Computed properties of Na2RaSiS4 (I-42m)

Na2RaSiS4 was modelled from Li2RaSiS4 (I-42m; itself a constructed crystal) by replacing Li by Na.

Method
r2SCAN: meta-GGA DFT (our DFT code), gave the structure
HSE06: hybrid DFT (VASP), at the r2SCAN geometry
PBEsol: plane-wave DFT (our DFT code), relaxed for itself
r2SCAN+D3(BJ): meta-GGA DFT (our DFT code), relaxed for itself

Computing times, on virtual CPUs of a shared AMD EPYC server
Method | k-points | One run
r2SCAN (our DFT code) | 5×5×5 | 56 s on 1 CPU
PBEsol (our DFT code) | 5×5×5 | 36 s on 1 CPU
r2SCAN+D3(BJ) (our DFT code) | 5×5×5 | 23 s on 1 CPU
OFR2 (VASP) | 5×5×5 | not given
HSE06 (VASP) | 3×3×3 | not given
One run is the wall time to compute the 8-atom cell from scratch, at fixed geometry with those k-points, plus any analysis of its bands, orbitals and charges, which differs between methods.

Spin-orbit coupling is left out of the properties listed below, though the crystal holds Ra. The formation energy's elemental references include the S8 molecule.

Structure
The crystal is tetragonal (I-42m). Its primitive cell in POSCAR format:
Na2RaSiS4
1.0
-3.538 3.538 4.065
3.538 -3.538 4.065
3.538 3.538 -4.065
Na Si S Ra
2 1 4 1
Direct
0.75 0.25 0.5
0.25 0.75 0.5
0.5 0.5 0
0.5297 0.5297 0.354
0.4703 0.8243 0
0.1757 0.1757 0.646
0.8243 0.4703 0
0 0 0

Si has 4 S at 2.14 Å.

Properties
Property | r2SCAN | HSE06 | PBEsol | r2SCAN+D3(BJ)
Band gap (eV) | 3.44 | 4.09 | 2.91 | 3.45
Formation energy (eV/atom) | −1.529 | n/a | −1.323 | −1.593
Volume per atom (Å³) | 25.44 | n/a | 24.75 | 24.90
Mean static permittivity | 8.8 | n/a | 9.7 | 8.6
Bulk modulus (GPa) | n/a | n/a | 36 | n/a
Harmonic-mean electron mass (m_e) | 0.487 | n/a | 0.480 | 0.482

In r2SCAN the gap is direct; the valence edge is mainly S p; the conduction edge is mainly Ra d and S p.

Stability
At 0 K, r2SCAN finds no imaginary vibration at the zone centre.